Relaxed structures from a DFT study of the MnP-type PtSi(010) / 7.5 F atoms per nm² / MnP-type PtSi(010) junction

They can include metastable forms and reference structures, such as a clean host or a free molecule. Learned potentials proposed many of the starting structures, and made any amorphous part.

One of the parted halves (F2Pt29Si29), relaxed in r2SCAN with the first 24 atoms held:
60
Lattice="8.1829 0 0 0.4734 8.1692 0 0 0 39" pbc="T T F"
Pt 7.638 0.456 28.271
Pt 5.223 2.038 28.271
Si 2.813 2.199 28.271
Si 7.617 2.872 28.271
Pt 3.783 4.541 28.271
Pt 1.369 6.123 28.271
Si 7.141 6.284 28.271
Si 3.762 6.957 28.271
Si 6.01 0.239 30.076
Pt 3.6 0.4 30.076
Pt 1.185 1.982 30.076
Si 5.534 3.651 30.076
Si 2.156 4.324 30.076
Pt 7.928 4.485 30.076
Pt 5.513 6.067 30.076
Si 1.679 7.736 30.076
Pt 7.638 0.456 31.881
Pt 5.223 2.038 31.881
Si 2.813 2.199 31.881
Si 7.617 2.872 31.881
Pt 3.783 4.541 31.881
Pt 1.369 6.123 31.881
Si 7.141 6.284 31.881
Si 3.762 6.957 31.881
Si 5.815 0.193 19.586
F 2.292 1.786 19.652
F 8.098 3.34 19.717
Pt 5.456 6.259 19.668
Si 2.963 2.223 21.035
Si 3.673 6.818 21.009
Pt 5.36 1.945 21.105
Si 7.621 2.79 21.14
Si 7.233 6.23 21.14
Pt 7.622 0.345 21.317
Pt 3.878 4.408 21.284
Pt 1.453 6.064 21.279
Pt 3.544 0.377 22.692
Pt 1.21 2.017 22.781
Si 5.551 3.665 22.846
Si 5.936 0.231 22.947
Si 2.147 4.32 22.863
Pt 7.907 4.463 22.86
Si 1.685 7.762 22.856
Pt 5.524 6.096 23.033
Pt 5.2 2.022 24.619
Si 2.792 2.212 24.647
Si 3.748 6.971 24.618
Pt 7.645 0.467 24.698
Si 7.604 2.868 24.664
Pt 3.765 4.522 24.729
Pt 1.385 6.124 24.664
Si 7.171 6.302 24.72
Pt 3.579 0.404 26.428
Si 5.993 0.251 26.483
Pt 1.176 2.002 26.484
Si 5.515 3.646 26.458
Si 2.14 4.315 26.493
Pt 7.91 4.491 26.455
Pt 5.51 6.083 26.495
Si 1.675 7.747 26.467

One of the parted halves (F2Pt28Si28), relaxed in r2SCAN with the first 24 atoms held:
58
Lattice="8.1829 0 0 0.4734 8.1692 0 0 0 39" pbc="T T F"
Pt 1.628 0.217 6.5
Pt 7.396 1.799 6.5
Si 4.985 1.96 6.5
Si 1.607 2.633 6.5
Pt 5.956 4.301 6.5
Pt 3.541 5.884 6.5
Si 1.13 6.044 6.5
Si 5.935 6.717 6.5
Si 0 0 8.305
Pt 5.772 0.16 8.305
Pt 3.357 1.743 8.305
Si 7.706 3.412 8.305
Si 4.328 4.084 8.305
Pt 1.917 4.245 8.305
Pt 7.685 5.827 8.305
Si 3.852 7.496 8.305
Pt 1.628 0.217 10.11
Pt 7.396 1.799 10.11
Si 4.985 1.96 10.11
Si 1.607 2.633 10.11
Pt 5.956 4.301 10.11
Pt 3.541 5.884 10.11
Si 1.13 6.044 10.11
Si 5.935 6.717 10.11
Si 8.166 0.016 11.905
Pt 5.75 0.171 11.929
Pt 3.349 1.773 11.913
Si 7.689 3.415 11.915
Si 4.313 4.086 11.896
Pt 1.887 4.247 11.911
Pt 7.683 5.85 11.905
Si 3.846 7.525 11.889
Pt 3.539 5.895 13.646
Pt 1.632 0.222 13.689
Pt 7.388 1.8 13.726
Si 4.98 1.975 13.742
Si 1.593 2.624 13.718
Pt 5.937 4.305 13.67
Si 1.132 6.064 13.709
Si 5.913 6.739 13.751
Si 7.726 3.461 15.513
Si 4.285 4.107 15.502
Pt 1.879 4.232 15.482
Pt 7.667 5.87 15.456
Si 3.863 7.519 15.501
Si 8.605 8.129 15.494
Pt 5.712 0.148 15.622
Pt 3.391 1.794 15.589
Pt 1.668 0.067 17.03
Pt 7.563 1.734 17.049
Pt 6.019 4.176 17.043
Pt 3.632 5.825 17.071
Si 1.621 2.497 17.249
Si 5.146 1.984 17.3
Si 1.224 6.053 17.297
Si 5.881 6.566 17.344
F 4.599 1.51 18.722
F 2.106 3.076 18.653

One of the parted halves (F3Pt29Si29), relaxed in r2SCAN with the first 24 atoms held:
61
Lattice="8.1829 0 0 0.4734 8.1692 0 0 0 39" pbc="T T F"
Pt 7.638 0.456 28.271
Pt 5.223 2.038 28.271
Si 2.813 2.199 28.271
Si 7.617 2.872 28.271
Pt 3.783 4.541 28.271
Pt 1.369 6.123 28.271
Si 7.141 6.284 28.271
Si 3.762 6.957 28.271
Si 6.01 0.239 30.076
Pt 3.6 0.4 30.076
Pt 1.185 1.982 30.076
Si 5.534 3.651 30.076
Si 2.156 4.324 30.076
Pt 7.928 4.485 30.076
Pt 5.513 6.067 30.076
Si 1.679 7.736 30.076
Pt 7.638 0.456 31.881
Pt 5.223 2.038 31.881
Si 2.813 2.199 31.881
Si 7.617 2.872 31.881
Pt 3.783 4.541 31.881
Pt 1.369 6.123 31.881
Si 7.141 6.284 31.881
Si 3.762 6.957 31.881
F 4.03 1.434 17.914
F 2.748 6.131 18.239
Si 3.836 1.001 19.425
F 7.926 3.225 19.694
Si 3.136 6.352 19.763
Pt 5.074 7.269 20.442
Si 2.82 2.359 20.968
Si 7.479 2.691 21.133
Si 7.139 6.234 21.073
Pt 3.771 4.518 21.237
Pt 1.382 6.046 21.24
Pt 7.651 0.259 21.338
Pt 5.229 1.909 21.307
Pt 1.148 2.085 22.712
Si 5.498 3.71 22.84
Pt 7.824 4.47 22.807
Si 1.749 7.777 22.775
Si 5.901 0.199 22.917
Si 2.095 4.359 22.858
Pt 3.464 0.485 23.014
Pt 5.475 6.116 23.08
Si 2.781 2.201 24.624
Si 7.615 2.88 24.642
Pt 1.353 6.139 24.624
Pt 7.656 0.467 24.678
Pt 5.244 2.062 24.677
Pt 3.728 4.516 24.699
Si 7.154 6.303 24.705
Si 3.721 6.959 24.657
Si 6 0.273 26.463
Pt 3.582 0.396 26.487
Pt 1.182 2.003 26.46
Si 5.524 3.654 26.47
Si 2.135 4.324 26.482
Pt 7.913 4.495 26.456
Pt 5.508 6.081 26.495
Si 1.664 7.744 26.454

One of the parted halves (F2Pt29Si29), relaxed in r2SCAN with the first 24 atoms held:
60
Lattice="8.1829 0 0 0.4734 8.1692 0 0 0 39" pbc="T T F"
Pt 1.628 0.217 6.5
Pt 7.396 1.799 6.5
Si 4.985 1.96 6.5
Si 1.607 2.633 6.5
Pt 5.956 4.301 6.5
Pt 3.541 5.884 6.5
Si 1.13 6.044 6.5
Si 5.935 6.717 6.5
Si 0 0 8.305
Pt 5.772 0.16 8.305
Pt 3.357 1.743 8.305
Si 7.706 3.412 8.305
Si 4.328 4.084 8.305
Pt 1.917 4.245 8.305
Pt 7.685 5.827 8.305
Si 3.852 7.496 8.305
Pt 1.628 0.217 10.11
Pt 7.396 1.799 10.11
Si 4.985 1.96 10.11
Si 1.607 2.633 10.11
Pt 5.956 4.301 10.11
Pt 3.541 5.884 10.11
Si 1.13 6.044 10.11
Si 5.935 6.717 10.11
Si 8.166 0.01 11.898
Pt 3.349 1.76 11.897
Si 7.688 3.405 11.925
Si 4.312 4.074 11.889
Pt 1.9 4.25 11.928
Pt 7.683 5.841 11.886
Si 3.848 7.505 11.916
Pt 5.753 0.163 11.955
Pt 1.635 0.225 13.682
Si 4.965 1.969 13.734
Si 1.595 2.626 13.719
Pt 5.938 4.279 13.651
Pt 3.558 5.881 13.721
Si 1.162 6.06 13.662
Pt 7.373 1.78 13.765
Si 5.923 6.728 13.764
Pt 7.698 5.851 15.349
Si 8.585 8.156 15.436
Si 7.725 3.421 15.538
Si 4.322 4.076 15.52
Pt 1.899 4.22 15.526
Si 3.86 7.518 15.527
Pt 3.384 1.773 15.599
Pt 5.721 0.135 15.69
Pt 1.615 0.101 17.065
Pt 6.053 4.162 17.101
Pt 3.629 5.82 17.104
Si 1.614 2.545 17.244
Si 1.226 5.986 17.243
Pt 7.537 1.699 17.28
Si 5.139 1.977 17.346
Si 5.851 6.573 17.369
F 4.469 1.531 18.726
F 2.094 3.092 18.667
Pt 7.631 6.011 18.715
Si 8.465 8.115 18.797

One of the parted halves (F3Pt28Si28), relaxed in r2SCAN with the first 24 atoms held:
59
Lattice="8.1829 0 0 0.4734 8.1692 0 0 0 39" pbc="T T F"
Pt 7.638 0.456 28.271
Pt 5.223 2.038 28.271
Si 2.813 2.199 28.271
Si 7.617 2.872 28.271
Pt 3.783 4.541 28.271
Pt 1.369 6.123 28.271
Si 7.141 6.284 28.271
Si 3.762 6.957 28.271
Si 6.01 0.239 30.076
Pt 3.6 0.4 30.076
Pt 1.185 1.982 30.076
Si 5.534 3.651 30.076
Si 2.156 4.324 30.076
Pt 7.928 4.485 30.076
Pt 5.513 6.067 30.076
Si 1.679 7.736 30.076
Pt 7.638 0.456 31.881
Pt 5.223 2.038 31.881
Si 2.813 2.199 31.881
Si 7.617 2.872 31.881
Pt 3.783 4.541 31.881
Pt 1.369 6.123 31.881
Si 7.141 6.284 31.881
Si 3.762 6.957 31.881
F 8.097 3.202 19.678
F 6.743 5.76 19.685
F 4.264 7.375 19.737
Si 2.961 2.184 21.042
Si 7.589 2.695 21.101
Si 7.294 6.244 21.098
Si 3.779 6.802 21.143
Pt 7.699 0.258 21.322
Pt 3.846 4.37 21.35
Pt 5.356 1.961 21.373
Pt 1.544 6.05 21.364
Pt 1.174 2.018 22.79
Pt 7.878 4.46 22.796
Pt 5.533 6.107 22.813
Si 5.974 0.213 22.879
Pt 3.561 0.386 22.905
Si 5.545 3.686 22.907
Si 2.119 4.273 22.888
Si 1.709 7.778 22.89
Si 2.794 2.213 24.632
Si 7.607 2.876 24.648
Si 7.138 6.298 24.648
Pt 7.635 0.46 24.676
Pt 5.223 2.051 24.721
Pt 3.784 4.542 24.709
Pt 1.362 6.115 24.679
Si 3.74 6.944 24.675
Si 6.003 0.247 26.477
Pt 3.575 0.398 26.466
Pt 1.183 1.998 26.461
Si 5.531 3.669 26.486
Si 2.136 4.33 26.484
Pt 7.905 4.49 26.466
Pt 5.511 6.092 26.472
Si 1.665 7.743 26.47

One of the parted halves (FPt29Si29), relaxed in r2SCAN with the first 24 atoms held:
59
Lattice="8.1829 0 0 0.4734 8.1692 0 0 0 39" pbc="T T F"
Pt 1.628 0.217 6.5
Pt 7.396 1.799 6.5
Si 4.985 1.96 6.5
Si 1.607 2.633 6.5
Pt 5.956 4.301 6.5
Pt 3.541 5.884 6.5
Si 1.13 6.044 6.5
Si 5.935 6.717 6.5
Si 0 0 8.305
Pt 5.772 0.16 8.305
Pt 3.357 1.743 8.305
Si 7.706 3.412 8.305
Si 4.328 4.084 8.305
Pt 1.917 4.245 8.305
Pt 7.685 5.827 8.305
Si 3.852 7.496 8.305
Pt 1.628 0.217 10.11
Pt 7.396 1.799 10.11
Si 4.985 1.96 10.11
Si 1.607 2.633 10.11
Pt 5.956 4.301 10.11
Pt 3.541 5.884 10.11
Si 1.13 6.044 10.11
Si 5.935 6.717 10.11
Si 8.17 0.014 11.903
Pt 5.752 0.163 11.948
Pt 3.348 1.759 11.901
Si 7.693 3.403 11.926
Si 4.303 4.074 11.879
Pt 1.896 4.248 11.938
Pt 7.686 5.846 11.881
Si 3.847 7.502 11.922
Pt 5.94 4.282 13.616
Pt 1.643 0.22 13.695
Si 4.961 1.971 13.741
Si 1.593 2.623 13.733
Pt 3.561 5.876 13.737
Si 1.172 6.058 13.654
Pt 7.376 1.775 13.759
Si 5.933 6.724 13.758
Pt 7.727 5.84 15.326
Si 7.687 3.413 15.542
Si 4.334 4.081 15.518
Si 3.862 7.525 15.529
Si 8.577 8.161 15.456
Pt 5.717 0.148 15.636
Pt 3.363 1.778 15.608
Pt 1.891 4.192 15.563
Pt 1.614 0.107 17.093
Pt 6.061 4.217 17.116
Pt 3.617 5.833 17.103
Si 1.208 5.977 17.245
Pt 7.486 1.69 17.3
Si 1.564 2.539 17.272
Si 5.103 2.059 17.366
Si 5.829 6.627 17.356
F 2.048 3.064 18.704
Pt 7.596 6.027 18.706
Si 8.497 8.102 18.819

One of the parted halves (F4Pt28Si28), relaxed in r2SCAN with the first 24 atoms held:
60
Lattice="8.1829 0 0 0.4734 8.1692 0 0 0 39" pbc="T T F"
Pt 7.638 0.456 28.271
Pt 5.223 2.038 28.271
Si 2.813 2.199 28.271
Si 7.617 2.872 28.271
Pt 3.783 4.541 28.271
Pt 1.369 6.123 28.271
Si 7.141 6.284 28.271
Si 3.762 6.957 28.271
Si 6.01 0.239 30.076
Pt 3.6 0.4 30.076
Pt 1.185 1.982 30.076
Si 5.534 3.651 30.076
Si 2.156 4.324 30.076
Pt 7.928 4.485 30.076
Pt 5.513 6.067 30.076
Si 1.679 7.736 30.076
Pt 7.638 0.456 31.881
Pt 5.223 2.038 31.881
Si 2.813 2.199 31.881
Si 7.617 2.872 31.881
Pt 3.783 4.541 31.881
Pt 1.369 6.123 31.881
Si 7.141 6.284 31.881
Si 3.762 6.957 31.881
F 2.433 1.692 19.697
F 8.149 3.221 19.695
F 6.76 5.776 19.697
F 4.295 7.307 19.697
Si 2.969 2.173 21.116
Si 7.636 2.716 21.115
Si 7.297 6.257 21.116
Si 3.781 6.802 21.115
Pt 7.697 0.269 21.361
Pt 5.408 1.971 21.361
Pt 3.842 4.354 21.361
Pt 1.553 6.056 21.361
Pt 3.554 0.399 22.811
Pt 1.189 2.03 22.814
Pt 7.882 4.484 22.81
Pt 5.517 6.115 22.815
Si 5.964 0.217 22.903
Si 5.562 3.699 22.902
Si 2.109 4.302 22.903
Si 1.707 7.783 22.902
Si 7.596 2.884 24.65
Pt 7.635 0.468 24.695
Pt 5.212 2.044 24.692
Si 2.803 2.224 24.654
Pt 3.78 4.553 24.695
Pt 1.358 6.129 24.692
Si 7.131 6.308 24.654
Si 3.741 6.969 24.65
Si 5.994 0.252 26.479
Pt 3.575 0.405 26.467
Pt 1.181 2.007 26.471
Si 5.522 3.667 26.479
Si 2.139 4.336 26.479
Pt 7.903 4.489 26.467
Pt 5.509 6.092 26.471
Si 1.667 7.751 26.478

One of the parted halves (F2Pt29Si28), relaxed in r2SCAN with the first 24 atoms held:
59
Lattice="8.1829 0 0 0.4734 8.1692 0 0 0 39" pbc="T T F"
Pt 1.628 0.217 6.5
Pt 7.396 1.799 6.5
Si 4.985 1.96 6.5
Si 1.607 2.633 6.5
Pt 5.956 4.301 6.5
Pt 3.541 5.884 6.5
Si 1.13 6.044 6.5
Si 5.935 6.717 6.5
Si 0 0 8.305
Pt 5.772 0.16 8.305
Pt 3.357 1.743 8.305
Si 7.706 3.412 8.305
Si 4.328 4.084 8.305
Pt 1.917 4.245 8.305
Pt 7.685 5.827 8.305
Si 3.852 7.496 8.305
Pt 1.628 0.217 10.11
Pt 7.396 1.799 10.11
Si 4.985 1.96 10.11
Si 1.607 2.633 10.11
Pt 5.956 4.301 10.11
Pt 3.541 5.884 10.11
Si 1.13 6.044 10.11
Si 5.935 6.717 10.11
Si 8.178 0.027 11.913
Pt 5.76 0.159 11.913
Pt 3.355 1.754 11.93
Si 7.704 3.414 11.907
Si 4.295 4.076 11.881
Pt 1.898 4.258 11.932
Pt 7.679 5.849 11.866
Si 3.841 7.503 11.924
Pt 5.901 4.264 13.623
Pt 1.642 0.225 13.711
Pt 7.427 1.816 13.71
Pt 3.538 5.895 13.745
Si 1.161 6.063 13.658
Si 4.977 1.947 13.758
Si 1.616 2.647 13.755
Si 5.904 6.729 13.752
Pt 7.653 5.816 15.226
Si 8.519 8.113 15.439
Pt 5.645 0.261 15.463
Si 7.712 3.447 15.521
Si 4.313 4.136 15.513
Pt 1.874 4.223 15.631
Si 3.917 7.516 15.602
Pt 3.355 1.835 15.656
Pt 1.606 0.052 17.009
Pt 7.486 1.713 17.117
Pt 6.019 4.21 17.107
Pt 3.67 5.819 17.188
Si 1.543 2.473 17.302
Si 1.278 5.921 17.318
Si 5.128 2.009 17.354
Pt 7.609 7.206 17.719
Si 5.636 6.302 18.287
F 2.008 2.993 18.736
F 4.506 1.607 18.764

One of the parted halves (F3Pt28Si29), relaxed in r2SCAN with the first 24 atoms held:
60
Lattice="8.1829 0 0 0.4734 8.1692 0 0 0 39" pbc="T T F"
Pt 7.638 0.456 28.271
Pt 5.223 2.038 28.271
Si 2.813 2.199 28.271
Si 7.617 2.872 28.271
Pt 3.783 4.541 28.271
Pt 1.369 6.123 28.271
Si 7.141 6.284 28.271
Si 3.762 6.957 28.271
Si 6.01 0.239 30.076
Pt 3.6 0.4 30.076
Pt 1.185 1.982 30.076
Si 5.534 3.651 30.076
Si 2.156 4.324 30.076
Pt 7.928 4.485 30.076
Pt 5.513 6.067 30.076
Si 1.679 7.736 30.076
Pt 7.638 0.456 31.881
Pt 5.223 2.038 31.881
Si 2.813 2.199 31.881
Si 7.617 2.872 31.881
Pt 3.783 4.541 31.881
Pt 1.369 6.123 31.881
Si 7.141 6.284 31.881
Si 3.762 6.957 31.881
F 5.493 5.588 18.232
F 2.418 1.824 19.728
F 8.136 3.27 19.682
Si 5.377 5.746 19.811
Si 3.749 6.946 20.914
Si 2.991 2.292 21.143
Si 7.64 2.742 21.105
Si 7.244 6.284 21.111
Pt 5.413 1.992 21.334
Pt 3.921 4.468 21.281
Pt 1.549 6.104 21.267
Pt 7.692 0.304 21.358
Pt 3.526 0.437 22.733
Pt 1.19 2.048 22.836
Si 2.143 4.34 22.85
Pt 7.904 4.499 22.775
Si 5.946 0.204 22.877
Si 5.564 3.731 22.883
Si 1.701 7.778 22.876
Pt 5.498 6.144 23.054
Si 7.614 2.892 24.613
Si 3.728 6.99 24.609
Pt 7.632 0.473 24.704
Pt 5.226 2.05 24.653
Si 2.812 2.212 24.663
Pt 3.78 4.538 24.726
Pt 1.373 6.124 24.664
Si 7.163 6.323 24.728
Pt 3.577 0.4 26.435
Pt 7.908 4.486 26.44
Si 5.99 0.257 26.478
Pt 1.181 2.004 26.484
Si 5.521 3.654 26.469
Si 2.142 4.325 26.48
Pt 5.511 6.085 26.518
Si 1.668 7.748 26.466
